Computed properties of Li6YLuAs4 (C2/m)

This crystal was modelled from Li3YAs2 (P-3m1; itself a constructed crystal) by replacing 50% of the Y by Lu in an ordered pattern.

Our DFT code relaxed the cell in HSE06, with our DFT code's soft PAW datasets, plane waves to 420 eV, Gaussian smearing of 0.02 eV. A copy was also relaxed with r2SCAN (our DFT code) and the machine-learned potential PET-MAD-S 1.6+D3(BJ).

Computing times, on virtual CPUs of a shared AMD EPYC server
Method | k-points | One run
HSE06 (our DFT code) | 6×6×6 | 77 s on 8 CPUs
r2SCAN (our DFT code) | 6×6×6 | 1.7 min on 1 CPU
rSCAN (GPAW) | 6×6×6 | not given
Hartree-Fock (our DFT code) | 4×4×4 | 3 min on 2 CPUs
PET-MAD-S 1.6+D3(BJ) | n/a | under 1 s on 1 CPU
One run is the wall time to compute the 12-atom cell from scratch, at fixed geometry with those k-points, plus any analysis of its bands, orbitals and charges, which differs between methods. Semilocal runs correct the energies, forces and stresses of Hartree-Fock (our DFT code) for a coarse k-mesh, and a single run's time leaves them out.

The crystal is monoclinic (C2/m). Its primitive cell in POSCAR format:
Li6YLuAs4
1.0
-4.1984 0 0
0 7.2674 0.0005
2.0992 -3.6341 -6.7222
Li As Lu Y
6 4 1 1
Direct
0.9982 0.9969 0.9964
0.5018 0.5031 0.0036
0.9262 0.26 0.8525
0.4262 0.7591 0.8523
0.0738 0.7409 0.1477
0.5738 0.24 0.1475
0.625 0.956 0.2499
0.1254 0.4608 0.2508
0.3746 0.0392 0.7492
0.875 0.544 0.7501
0.75 0.75 0.5
0.25 0.25 0.5

At 0 K, HSE06 finds no imaginary vibration at the zone centre.

Property | HSE06 | r2SCAN | PET-MAD-S 1.6+D3(BJ)
Band gap (eV) | 0.66 | 0.48 | n/a
Formation energy (eV/atom) | −1.131 | −1.143 | −1.186
Volume per atom (Å³) | 17.09 | 17.13 | 16.60
Bulk modulus (GPa) | n/a | n/a | 59

Hartree-Fock typically makes a semiconductor's gap 5.9 eV too wide. Hartree-Fock in our DFT code disagrees on the band gap, giving 5.84 eV. N12 typically makes a semiconductor's gap 0.9 eV too narrow. N12 in the program VASP disagrees on the band gap, giving 0.00 eV.